Relaxed crystal structures

Sm2W3Si4 (P21/c), relaxed in r2SCAN:
{"group": "P2_1/c", "cell": {"a": 6.868, "b": 6.957, "c": 6.83, "beta": 108.99}, "sites": [["Sm", "4e", 0.3114, 0.1685, 0.4389], ["W", "2a", 0, 0, 0], ["W", "4e", 0.2446, 0.6587, 0.2513], ["Si", "4e", 0.0068, 0.6321, 0.8738], ["Si", "4e", 0.4071, 0.5482, 0.6299]]}

Zr2W3Si4 (Pnma), relaxed in r2SCAN:
{"group": "Pnma", "cell": {"a": 6.596, "b": 12.582, "c": 6.755}, "sites": [["Zr", "8d", 0.0058, 0.093, 0.1696], ["W", "4c", 0.1656, 0.25, 0.4914], ["W", "8d", 0.1687, 0.6241, 0.3358], ["Si", "4c", 0.0339, 0.25, 0.8791], ["Si", "4c", 0.2987, 0.25, 0.1386], ["Si", "8d", 0.1655, 0.043, 0.5416]]}

NbWSi (Pnma), relaxed in r2SCAN:
{"group": "Pnma", "cell": {"a": 6.757, "b": 3.42, "c": 8.065}, "sites": [["Nb", "4c", 0.0384, 0.25, 0.1637], ["W", "4c", 0.1374, 0.25, 0.5607], ["Si", "4c", 0.2549, 0.25, 0.8573]]}
